Relaxed surfaces of SrBNPd (P4/nmm)

Miller indices refer to the conventional cell with roughly a = 3.9 Å, c = 7.8 Å. A slab's termination, or an adsorbate's site, needn't be the most stable one. Unless it was free, the lattice is the bulk crystal's, which may come from another functional.

A (001) slab with Pd2Sr4 beyond the crystal's formula (4 B, 4 N, 6 Pd and 8 Sr atoms), relaxed in r2SCAN:
22
Lattice="5.5042 0 0 0 5.5042 0 0 0 28.4348" pbc="T T F"
Sr 1.25 1.152 7.723
Sr 4.002 3.947 9.162
Pd 1.25 4.003 9.948
Pd 2.597 1.172 10.364
Pd 5.409 1.172 10.365
B 4.003 2.155 11.616
B 1.251 5.372 11.585
Sr 1.251 2.524 12.879
N 4.003 2.518 12.911
Sr 4.003 5.149 12.919
N 1.251 5.238 12.936
N 1.251 2.518 15.524
Sr 1.251 5.149 15.516
N 4.003 5.238 15.499
Sr 4.003 2.524 15.555
B 1.251 2.155 16.819
B 4.003 5.372 16.85
Pd 2.657 1.172 18.07
Pd 5.35 1.172 18.07
Pd 4.004 4.003 18.487
Sr 1.252 3.947 19.273
Sr 4.004 1.152 20.711

A (001) slab (4 B, 4 N, 4 Pd and 4 Sr atoms), relaxed in r2SCAN:
16
Lattice="3.8921 0 0 0 3.8921 0 0 0 28.4348" pbc="T T F"
Sr 0.973 0.973 7.696
N 2.919 2.919 7.714
B 2.919 2.919 9.069
Pd 2.919 0.973 10.301
Pd 0.973 2.919 10.301
B 0.973 0.973 11.551
N 0.973 0.973 12.909
Sr 2.919 2.919 12.911
Sr 0.973 0.973 15.524
N 2.919 2.919 15.526
B 2.919 2.919 16.884
Pd 2.919 0.973 18.134
Pd 0.973 2.919 18.134
B 0.973 0.973 19.366
N 0.973 0.973 20.721
Sr 2.919 2.919 20.738

A (001) slab with Pd2Sr2 beyond the crystal's formula (6 B, 6 N, 8 Pd and 8 Sr atoms), relaxed in r2SCAN:
28
Lattice="3.8921 0 0 0 7.7842 0 0 0 28.4348" pbc="T T F"
Sr 0.973 3.055 7.834
N 2.919 4.867 7.849
Sr 0.973 6.678 7.836
B 2.919 4.865 9.233
Pd 0.973 0.97 10.343
Pd 2.919 2.909 10.349
Pd 0.973 4.865 10.365
Pd 2.919 6.819 10.355
B 0.973 2.844 11.523
B 0.973 6.884 11.534
Sr 2.919 0.972 12.934
N 0.973 2.923 12.887
Sr 2.919 4.865 12.919
N 0.973 6.807 12.898
N 2.919 0.969 15.547
Sr 0.973 2.92 15.501
N 2.919 4.869 15.536
Sr 0.973 6.811 15.515
B 2.919 1.048 16.912
B 2.919 4.792 16.901
Pd 0.973 0.983 18.086
Pd 2.919 2.922 18.092
Pd 0.973 4.858 18.079
Pd 2.919 6.811 18.07
B 0.973 6.811 19.201
Sr 2.919 0.837 20.601
Sr 2.919 4.998 20.598
N 0.973 6.809 20.586
